Relaxed crystal structures

SrZn2F6 (P-31m), relaxed in r2SCAN:
{"group": "P-31m", "cell": {"a": 5.308, "c": 5.215}, "sites": [["Sr", "1a", 0, 0, 0], ["Zn", "2d", "1/3", "2/3", 0.5], ["F", "6k", 0.3648, 0, 0.2853]]}

Zn3NF3 (Pm-3m), relaxed in r2SCAN:
{"group": "Pm-3m", "cell": {"a": 4.242}, "sites": [["N", "1b", 0.5, 0.5, 0.5], ["Zn", "3c", 0, 0.5, 0.5], ["F", "3d", 0.5, 0, 0]]}

MgZnF4 (Cmmm), relaxed in r2SCAN:
{"group": "Cmmm", "cell": {"a": 6.587, "b": 6.61, "c": 3.086}, "sites": [["Zn", "2a", 0, 0, 0], ["Mg", "2c", 0.5, 0, 0.5], ["F", "4g", 0.3066, 0, 0], ["F", "4j", 0, 0.2006, 0.5]]}

Mg2ZnF6 (P42/mnm), relaxed in r2SCAN:
{"group": "P4_2/mnm", "cell": {"a": 4.651, "c": 9.217}, "sites": [["Zn", "2a", 0, 0, 0], ["Mg", "4e", 0, 0, 0.333], ["F", "4f", 0.3065, 0.3065, 0], ["F", "8j", 0.3011, 0.3011, 0.3301]]}

Mg2ZnF6 (Cmmm), relaxed in r2SCAN:
{"group": "Cmmm", "cell": {"a": 6.581, "b": 19.746, "c": 3.074}, "sites": [["Zn", "2a", 0, 0, 0], ["Zn", "2c", 0.5, 0, 0.5], ["Mg", "4i", 0, 0.3326, 0], ["Mg", "4j", 0, 0.1676, 0.5], ["F", "4g", 0.3024, 0, 0], ["F", "8p", 0.3033, 0.3324, 0], ["F", "4j", 0, 0.3973, 0.5], ["F", "4j", 0, 0.0675, 0.5], ["F", "4j", 0, 0.2678, 0.5]]}

Mg2ZnF6 (Pnnm), relaxed in r2SCAN:
{"group": "Pnnm", "cell": {"a": 13.961, "b": 4.652, "c": 3.072}, "sites": [["Zn", "2a", 0, 0, 0], ["Mg", "4g", 0.3319, -0.0018, 0], ["F", "4g", 0.103, 0.3052, 0], ["F", "4g", 0.4327, 0.2982, 0], ["F", "4g", 0.2328, 0.6943, 0]]}

MgZnF4 (I-4m2), relaxed in r2SCAN:
{"group": "I-4m2", "cell": {"a": 3.917, "c": 9.682}, "sites": [["Zn", "2a", 0, 0, 0], ["Mg", "2c", 0, 0.5, 0.25], ["F", "4e", 0, 0, 0.2147], ["F", "4f", 0, 0.5, 0.0429]]}

Mg7Zn3F20 (Pmn21), relaxed in r2SCAN:
{"group": "Pmn2_1", "cell": {"a": 3.068, "b": 46.603, "c": 4.641}, "sites": [["Zn", "2a", 0, 0.0258, 0.0001], ["Zn", "2a", 0, 0.1291, 0.0004], ["Zn", "2a", 0, 0.9226, 0], ["Mg", "2a", 0, 0.2288, -0.0014], ["Mg", "2a", 0, 0.3274, -0.0017], ["Mg", "2a", 0, 0.426, -0.0018], ["Mg", "2a", 0, 0.5247, -0.0018], ["Mg", "2a", 0, 0.6233, -0.0018], ["Mg", "2a", 0, 0.7219, -0.0017], ["Mg", "2a", 0, 0.8205, -0.002], ["F", "2a", 0, 0.0578, 0.2944], ["F", "2a", 0, 0.9938, 0.7062], ["F", "2a", 0, 0.1603, 0.3027], ["F", "2a", 0, 0.0972, 0.7047], ["F", "2a", 0, 0.9546, 0.2942], ["F", "2a", 0, 0.8907, 0.7042], ["F", "2a", 0, 0.2587, 0.3022], ["F", "2a", 0, 0.1988, 0.696], ["F", "2a", 0, 0.3572, 0.3026], ["F", "2a", 0, 0.2976, 0.6942], ["F", "2a", 0, 0.4558, 0.3026], ["F", "2a", 0, 0.3963, 0.6938], ["F", "2a", 0, 0.5544, 0.3026], ["F", "2a", 0, 0.4949, 0.6937], ["F", "2a", 0, 0.6531, 0.3025], ["F", "2a", 0, 0.5935, 0.6938], ["F", "2a", 0, 0.7517, 0.302], ["F", "2a", 0, 0.6921, 0.6941], ["F", "2a", 0, 0.851, 0.295], ["F", "2a", 0, 0.7905, 0.6954]]}
